Relaxed structures: P4/nmm BiOCl(001) on F-43m SiC(100)

5 cells of BiOCl(001) on 8 of SiC(100), with [2-10] along [001]; the film is strained by −0.1% and −0.1% in the plane and +0.4% along its normal. The learned potential PET-MAD placed the film on the substrate, for up to three pairs of terminations. DFT then relaxed up to 6 Å on each side of the interface, with the rest of the substrate held and the rest of the film rigid, and the same atoms of each slab alone.

The interface (30 Bi, 72 C, 30 Cl, 30 O and 72 Si atoms), relaxed in r2SCAN+rVV10:
234
Lattice="6.1523 6.1523 0 -6.1523 6.1523 0 0 0 56" pbc="T T F"
Si 1.528 1.548 6.95
Si -1.548 4.625 6.95
Si 4.604 4.625 6.95
Si 1.528 7.701 6.95
C 1.538 2.413 8.592
C -1.538 3.746 8.589
C -1.538 5.489 8.592
C 4.614 5.489 8.592
C -4.614 6.822 8.589
C 1.538 6.822 8.589
C 1.538 8.565 8.592
C -1.538 9.898 8.589
Si 0 0.004 9.529
Si -3.076 3.081 9.529
Si -0.002 3.078 9.53
Si 3.076 3.081 9.529
Si -3.078 6.155 9.53
Si 0 6.157 9.529
Si 3.075 6.155 9.53
Si -0.002 9.231 9.53
C -0.082 1.541 10.635
C -3.158 4.617 10.635
C 0.082 4.617 10.634
C 2.994 4.617 10.635
C -2.994 7.693 10.634
C -0.082 7.693 10.635
C 3.158 7.693 10.634
C 0.082 10.769 10.634
Si 1.538 1.54 11.696
Si -1.539 4.617 11.696
Si 4.614 4.617 11.696
Si 1.538 7.693 11.696
Si -1.538 1.54 11.766
Si -4.615 4.616 11.766
Si 1.538 4.616 11.766
Si -1.538 7.692 11.766
C -1.538 3.093 12.816
C 1.538 3.063 12.816
C -1.539 6.139 12.816
C 4.614 6.139 12.816
C -4.615 6.169 12.816
C 1.538 6.169 12.816
C -1.538 9.245 12.816
C 1.538 9.216 12.816
Si 0 0 13.902
Si -3.076 3.076 13.902
Si 0 3.076 13.902
Si 3.076 3.076 13.902
Si -3.076 6.152 13.902
Si 0 6.152 13.902
Si 3.076 6.152 13.902
Si 0 9.229 13.902
C 0 1.538 14.989
C -3.076 4.614 14.989
C 0 4.614 14.989
C 3.076 4.614 14.989
C -3.076 7.69 14.989
C 0 7.69 14.989
C 3.076 7.69 14.989
C 0 10.767 14.989
Si -1.538 1.538 16.077
Si 1.538 1.538 16.077
Si -4.614 4.614 16.077
Si -1.538 4.614 16.077
Si 1.538 4.614 16.077
Si 4.614 4.614 16.077
Si -1.538 7.69 16.077
Si 1.538 7.69 16.077
C -1.538 3.076 17.165
C 1.538 3.076 17.165
C -4.614 6.152 17.165
C -1.538 6.152 17.165
C 1.538 6.152 17.165
C 4.614 6.152 17.165
C -1.538 9.229 17.165
C 1.538 9.229 17.165
Si 0 0 18.252
Si -3.076 3.076 18.252
Si 0 3.076 18.252
Si 3.076 3.076 18.252
Si -3.076 6.152 18.252
Si 0 6.152 18.252
Si 3.076 6.152 18.252
Si 0 9.229 18.252
C 0 1.538 19.34
C -3.076 4.614 19.34
C 0 4.614 19.34
C 3.076 4.614 19.34
C -3.076 7.69 19.34
C 0 7.69 19.34
C 3.076 7.69 19.34
C 0 10.767 19.34
Si -1.538 1.538 20.427
Si 1.538 1.538 20.427
Si -4.614 4.614 20.427
Si -1.538 4.614 20.427
Si 1.538 4.614 20.427
Si 4.614 4.614 20.427
Si -1.538 7.69 20.427
Si 1.538 7.69 20.427
C -1.53 3.083 21.521
C 1.526 3.06 21.526
C -1.545 6.145 21.52
C 1.545 6.145 21.51
C -4.603 6.168 21.525
C 4.608 6.167 21.504
C -1.531 9.214 21.505
C 1.532 9.236 21.51
Si -0.008 0.045 22.581
Si -3.078 3.105 22.584
Si -0.008 3.068 22.645
Si 0.003 6.124 22.583
Si -3.068 6.16 22.644
Si 3.079 6.161 22.601
Si -3.069 9.184 22.581
Si -0.002 9.22 22.601
C 3.102 4.541 23.619
C -0.025 10.841 23.619
C -3.092 4.597 23.726
C 0.017 4.633 23.725
C 0.019 7.618 23.663
C 3.058 7.763 23.664
C -0.031 1.516 23.764
C -3.045 7.711 23.762
Si 4.615 4.614 24.726
Si -1.537 4.615 24.836
Si 1.624 4.588 24.75
Si -1.437 7.679 24.847
Si 1.538 7.691 24.78
Si 4.513 7.703 24.848
Si 1.453 10.792 24.75
Si 1.539 1.54 24.854
C 2.182 6.149 25.666
C 3.909 6.106 25.714
C 0.894 9.232 25.666
C -0.832 9.275 25.716
C -1.599 3.079 25.943
C 1.612 3.109 25.913
C -4.688 6.121 25.911
C -1.477 6.151 25.942
Si 0.01 3.213 26.592
Si -3.086 6.017 26.59
Si 2.972 5.636 27.211
Si 0.106 9.747 27.211
Cl 0.219 3.98 28.783
Cl -3.293 5.253 28.781
Cl 1.539 7.692 29.016
Cl 5.312 6.537 29.061
Cl -2.234 8.848 29.059
Bi 2.806 5.24 30.266
Bi 0.273 10.145 30.266
Bi 1.54 1.541 30.429
Bi -2.159 2.736 30.411
Bi -0.915 6.497 30.411
O -0.319 2.182 31.62
O 2.113 3.347 31.63
O -1.538 4.617 31.591
O 4.615 4.616 31.583
O 0.894 5.844 31.602
O -5.187 5.887 31.63
O -2.755 7.049 31.62
O 3.391 7.085 31.596
O -0.313 8.3 31.596
O 2.185 9.541 31.603
Bi 1.539 7.692 32.844
Bi 0.31 4.025 32.88
Bi -3.385 5.208 32.881
Bi 5.243 6.441 32.854
Bi -2.165 8.944 32.853
Cl 1.539 1.54 34.204
Cl -2.152 2.771 34.204
Cl 2.769 5.231 34.204
Cl -0.922 6.462 34.204
Cl 0.309 10.153 34.204
Cl 0.308 3.999 36.395
Cl -3.383 5.23 36.395
Cl 5.23 6.46 36.395
Cl 1.539 7.691 36.395
Cl -2.153 8.921 36.395
Bi 1.536 1.539 37.729
Bi -2.155 2.769 37.729
Bi 2.766 5.23 37.729
Bi -0.925 6.461 37.729
Bi 0.305 10.152 37.729
O -0.308 2.154 38.991
O 2.153 3.383 38.987
O -1.539 4.614 38.987
O 4.614 4.615 38.991
O -5.23 5.844 38.987
O 0.922 5.845 38.991
O -2.769 7.076 38.991
O 3.383 7.074 38.987
O -0.308 8.305 38.987
O 2.153 9.537 38.991
Bi 0.307 3.999 40.248
Bi -3.384 5.229 40.248
Bi 5.229 6.46 40.248
Bi 1.538 7.69 40.248
Bi -2.154 8.921 40.248
Cl 1.539 1.54 41.583
Cl -2.152 2.771 41.583
Cl 2.769 5.231 41.583
Cl -0.922 6.462 41.583
Cl 0.309 10.153 41.583
Cl 0.308 3.999 43.774
Cl -3.383 5.23 43.774
Cl 5.23 6.46 43.774
Cl 1.539 7.691 43.774
Cl -2.153 8.921 43.774
Bi 1.532 1.545 45.113
Bi -2.159 2.776 45.113
Bi 2.763 5.237 45.113
Bi -0.929 6.467 45.113
Bi 0.302 10.159 45.113
O -0.31 2.159 46.365
O 2.151 3.389 46.363
O -1.541 4.619 46.363
O 4.612 4.62 46.365
O -5.232 5.849 46.363
O 0.921 5.851 46.365
O -2.771 7.081 46.365
O 3.381 7.08 46.363
O -0.31 8.31 46.363
O 2.151 9.542 46.365
Bi 0.3 4.001 47.618
Bi -3.391 5.231 47.618
Bi 5.222 6.462 47.618
Bi 1.531 7.692 47.618
Bi -2.16 8.923 47.618
Cl 1.539 1.547 48.994
Cl -2.152 2.777 48.994
Cl 2.769 5.238 48.994
Cl -0.922 6.468 48.994
Cl 0.309 10.16 48.994

The strained slab of P4/nmm BiOCl(001) alone (30 Bi, 30 Cl and 30 O atoms), relaxed in r2SCAN+rVV10:
90
Lattice="6.1523 6.1523 0 -6.1523 6.1523 0 0 0 33.6" pbc="T T F"
Cl 0.315 4.005 6.795
Cl -3.377 5.236 6.795
Cl 5.237 6.466 6.795
Cl 1.545 7.697 6.795
Cl -2.146 8.927 6.795
Bi 1.538 1.538 8.172
Bi -2.154 2.768 8.172
Bi 2.768 5.229 8.172
Bi -0.923 6.46 8.172
Bi 0.307 10.151 8.172
O -0.304 2.155 9.427
O 2.158 3.387 9.424
O -1.534 4.617 9.424
O -5.225 5.848 9.424
O 0.926 5.846 9.427
O -2.765 7.077 9.427
O 3.388 7.078 9.424
O -0.303 8.309 9.424
O 2.157 9.538 9.427
O -1.534 10.768 9.427
Bi 0.309 4.004 10.676
Bi -3.383 5.234 10.676
Bi 5.231 6.465 10.676
Bi 1.539 7.695 10.676
Bi -2.152 8.925 10.676
Cl -2.146 2.767 12.015
Cl 2.776 5.228 12.015
Cl -0.916 6.458 12.015
Cl -4.607 7.689 12.015
Cl 0.315 10.15 12.015
Cl 0.314 3.996 14.206
Cl -3.377 5.227 14.206
Cl 5.236 6.457 14.206
Cl 1.545 7.688 14.206
Cl -2.147 8.918 14.206
Bi -2.149 2.766 15.54
Bi 2.772 5.227 15.54
Bi -0.919 6.457 15.54
Bi -4.61 7.688 15.54
Bi 0.312 10.149 15.54
O -0.302 2.151 16.802
O 2.159 3.38 16.798
O -1.532 4.61 16.798
O -5.224 5.841 16.798
O 0.929 5.842 16.802
O -2.763 7.072 16.802
O 3.389 7.071 16.798
O -0.302 8.302 16.798
O 2.159 9.533 16.802
O -1.532 10.764 16.802
Bi 0.313 3.995 18.059
Bi -3.378 5.226 18.059
Bi 5.235 6.456 18.059
Bi 1.544 7.687 18.059
Bi -2.148 8.917 18.059
Cl -2.146 2.767 19.394
Cl 2.776 5.228 19.394
Cl -0.916 6.458 19.394
Cl -4.607 7.689 19.394
Cl 0.315 10.15 19.394
Cl 0.314 3.996 21.585
Cl -3.377 5.227 21.585
Cl 5.236 6.457 21.585
Cl 1.545 7.688 21.585
Cl -2.147 8.918 21.585
Bi 1.539 1.542 22.924
Bi -2.153 2.772 22.924
Bi 2.769 5.233 22.924
Bi -0.922 6.464 22.924
Bi 0.308 10.155 22.924
O -0.304 2.156 24.176
O 2.157 3.385 24.174
O -1.534 4.616 24.174
O -5.226 5.846 24.174
O 0.927 5.847 24.176
O -2.765 7.078 24.176
O 3.388 7.077 24.174
O -0.304 8.307 24.174
O 2.157 9.539 24.176
O -1.534 10.769 24.176
Bi 0.307 3.997 25.429
Bi -3.385 5.228 25.429
Bi 5.228 6.458 25.429
Bi 1.537 7.689 25.429
Bi -2.154 8.919 25.429
Cl -2.146 2.774 26.805
Cl 2.776 5.235 26.805
Cl -0.916 6.465 26.805
Cl -4.607 7.696 26.805
Cl 0.315 10.156 26.805

The interface (30 Bi, 72 C, 30 Cl, 30 O and 72 Si atoms), relaxed in r2SCAN+rVV10:
234
Lattice="6.1523 6.1523 0 -6.1523 6.1523 0 0 0 56" pbc="T T F"
C -1.54 3.111 7.585
C -4.616 6.187 7.585
C 1.537 6.187 7.585
C -1.539 9.264 7.585
Si -2.813 3.08 8.744
Si -0.267 3.081 8.742
Si -5.89 6.156 8.744
Si -3.343 6.157 8.742
Si 0.263 6.156 8.744
Si 2.809 6.157 8.742
Si -2.814 9.232 8.744
Si -0.267 9.233 8.742
C -0.004 1.541 9.793
C -3.08 4.617 9.793
C 0.003 4.617 9.793
C 3.072 4.617 9.793
C -3.073 7.693 9.793
C -0.004 7.693 9.793
C 3.079 7.693 9.793
C 0.003 10.769 9.793
Si 1.538 1.551 10.891
Si -1.538 4.627 10.891
Si 1.539 4.606 10.893
Si 4.615 4.627 10.891
Si -1.538 7.682 10.893
Si 1.539 7.704 10.891
Si 4.615 7.682 10.893
Si 1.539 10.758 10.893
C -1.54 3.078 11.966
C 1.538 3.078 11.971
C -4.616 6.154 11.966
C -1.538 6.154 11.971
C 1.537 6.154 11.966
C 4.614 6.154 11.971
C -1.54 9.23 11.966
C 1.538 9.23 11.971
Si 0 0 13.063
Si -3.076 3.077 13.063
Si -0.002 3.076 13.062
Si 3.076 3.077 13.063
Si -3.078 6.153 13.062
Si 0 6.153 13.063
Si 3.074 6.153 13.062
Si -0.002 9.229 13.062
C 0 1.538 14.141
C -3.076 4.614 14.141
C 0 4.614 14.141
C 3.076 4.614 14.141
C -3.076 7.69 14.141
C 0 7.69 14.141
C 3.076 7.69 14.141
C 0 10.767 14.141
Si -1.538 1.538 15.229
Si 1.538 1.538 15.229
Si -4.614 4.614 15.229
Si -1.538 4.614 15.229
Si 1.538 4.614 15.229
Si 4.614 4.614 15.229
Si -1.538 7.69 15.229
Si 1.538 7.69 15.229
C -1.538 3.076 16.316
C 1.538 3.076 16.316
C -4.614 6.152 16.316
C -1.538 6.152 16.316
C 1.538 6.152 16.316
C 4.614 6.152 16.316
C -1.538 9.229 16.316
C 1.538 9.229 16.316
Si 0 0 17.404
Si -3.076 3.076 17.404
Si 0 3.076 17.404
Si 3.076 3.076 17.404
Si -3.076 6.152 17.404
Si 0 6.152 17.404
Si 3.076 6.152 17.404
Si 0 9.229 17.404
C 0 1.538 18.491
C -3.076 4.614 18.491
C 0 4.614 18.491
C 3.076 4.614 18.491
C -3.076 7.69 18.491
C 0 7.69 18.491
C 3.076 7.69 18.491
C 0 10.767 18.491
Si -1.538 1.538 19.579
Si 1.538 1.538 19.579
Si -4.614 4.614 19.579
Si -1.538 4.614 19.579
Si 1.538 4.614 19.579
Si 4.614 4.614 19.579
Si -1.538 7.69 19.579
Si 1.538 7.69 19.579
C -1.538 3.076 20.667
C 1.538 3.076 20.667
C -4.614 6.152 20.667
C -1.538 6.152 20.667
C 1.538 6.152 20.667
C 4.614 6.152 20.667
C -1.538 9.229 20.667
C 1.538 9.229 20.667
Si -3.08 3.082 21.756
Si -0.004 3.076 21.754
Si -3.079 6.153 21.756
Si 0.002 6.151 21.756
Si 3.081 6.152 21.754
Si 6.147 6.153 21.754
Si -3.072 9.228 21.754
Si 0.004 9.223 21.756
C -0.024 1.535 22.841
C -3.088 4.618 22.847
C 0.002 4.614 22.844
C 3.099 4.617 22.841
C -3.077 7.69 22.844
C 0.012 7.688 22.846
C 3.068 7.693 22.845
C 0.006 10.764 22.846
Si -1.562 1.568 23.935
Si 1.515 1.554 23.915
Si -4.627 4.626 23.95
Si -1.548 4.633 23.929
Si 1.561 4.598 23.917
Si -1.527 7.671 23.929
Si -1.515 10.739 23.936
Si 1.55 7.68 23.95
C -1.561 3.094 25.041
C 1.539 3.075 24.976
C 1.553 6.135 25.033
C -4.629 6.17 25.033
C -1.538 6.152 25.015
C 4.613 6.154 25.032
C -1.516 9.211 25.039
C 1.536 9.229 25.048
Si -0.004 0.272 26.037
Si 3.078 5.88 26.04
Si 0.015 3.311 26.108
Si -3.084 3.365 26.099
Si 0.005 8.94 26.1
Si -3.09 8.995 26.11
Si -0.015 6.059 26.159
Si -3.061 6.246 26.158
C -0.08 1.728 27.13
C 3.156 4.425 27.133
C -3.126 4.71 27.226
C 0.047 7.595 27.228
Cl 3.143 7.656 27.475
Cl -0.067 10.803 27.474
Cl 1.029 1.41 28.537
Cl 2.046 4.739 28.54
Cl -1.539 6.15 28.976
Bi -3.833 4.888 29.467
Bi 0.754 7.413 29.465
Bi -0.337 3.686 30
Bi 4.613 6.15 30.044
Bi -2.74 8.614 30
O 1.536 9.225 30.766
O -0.963 1.867 31.133
O 1.538 3.074 31.146
O -2.198 4.253 31.08
O 4.037 4.281 31.134
O -0.879 8.049 31.083
O 0.299 5.42 31.185
O 2.853 6.702 31.162
O -3.378 6.879 31.184
O 0.219 11.751 31.163
Bi -1.539 6.151 32.337
Bi 3.29 8.591 32.289
Bi -0.218 9.863 32.293
Bi 0.975 1.194 32.442
Bi 2.099 4.953 32.442
Cl -0.309 3.688 33.704
Cl -4 4.919 33.704
Cl 4.613 6.149 33.704
Cl 0.922 7.38 33.704
Cl -2.77 8.61 33.704
Cl 0.921 1.226 35.895
Cl 2.152 4.917 35.895
Cl -1.54 6.148 35.895
Cl 3.382 8.609 35.895
Cl -0.309 9.839 35.895
Bi -0.312 3.687 37.229
Bi -4.003 4.917 37.229
Bi 4.61 6.148 37.229
Bi 0.918 7.378 37.229
Bi -2.773 8.609 37.229
O -0.926 1.84 38.487
O 1.535 3.072 38.491
O -2.156 4.302 38.491
O 3.996 4.301 38.487
O 0.305 5.531 38.487
O -3.387 6.762 38.487
O 2.766 6.763 38.491
O -0.926 7.994 38.491
O 1.535 9.223 38.487
O 0.305 11.685 38.491
Bi 0.92 1.225 39.748
Bi 2.151 4.917 39.748
Bi -1.541 6.147 39.748
Bi 3.381 8.608 39.748
Bi -0.31 9.838 39.748
Cl -0.309 3.688 41.083
Cl -4 4.919 41.083
Cl 4.613 6.149 41.083
Cl 0.922 7.38 41.083
Cl -2.77 8.61 41.083
Cl 0.921 1.226 43.274
Cl 2.152 4.917 43.274
Cl -1.54 6.148 43.274
Cl 3.382 8.609 43.274
Cl -0.309 9.839 43.274
Bi -0.316 3.694 44.613
Bi -4.007 4.924 44.613
Bi 4.606 6.154 44.613
Bi 0.915 7.385 44.613
Bi -2.777 8.615 44.613
O -0.928 1.845 45.863
O 1.534 3.077 45.865
O -2.158 4.307 45.865
O 3.994 4.306 45.863
O 0.303 5.537 45.863
O -3.389 6.767 45.863
O 2.764 6.768 45.865
O -0.927 7.999 45.865
O 1.533 9.228 45.863
O 0.303 11.69 45.865
Bi 0.913 1.227 47.117
Bi 2.144 4.918 47.117
Bi -1.548 6.149 47.117
Bi 3.374 8.61 47.117
Bi -0.317 9.84 47.117
Cl -0.309 3.695 48.494
Cl -4 4.925 48.494
Cl 4.613 6.156 48.494
Cl 0.922 7.386 48.494
Cl -2.77 8.617 48.494
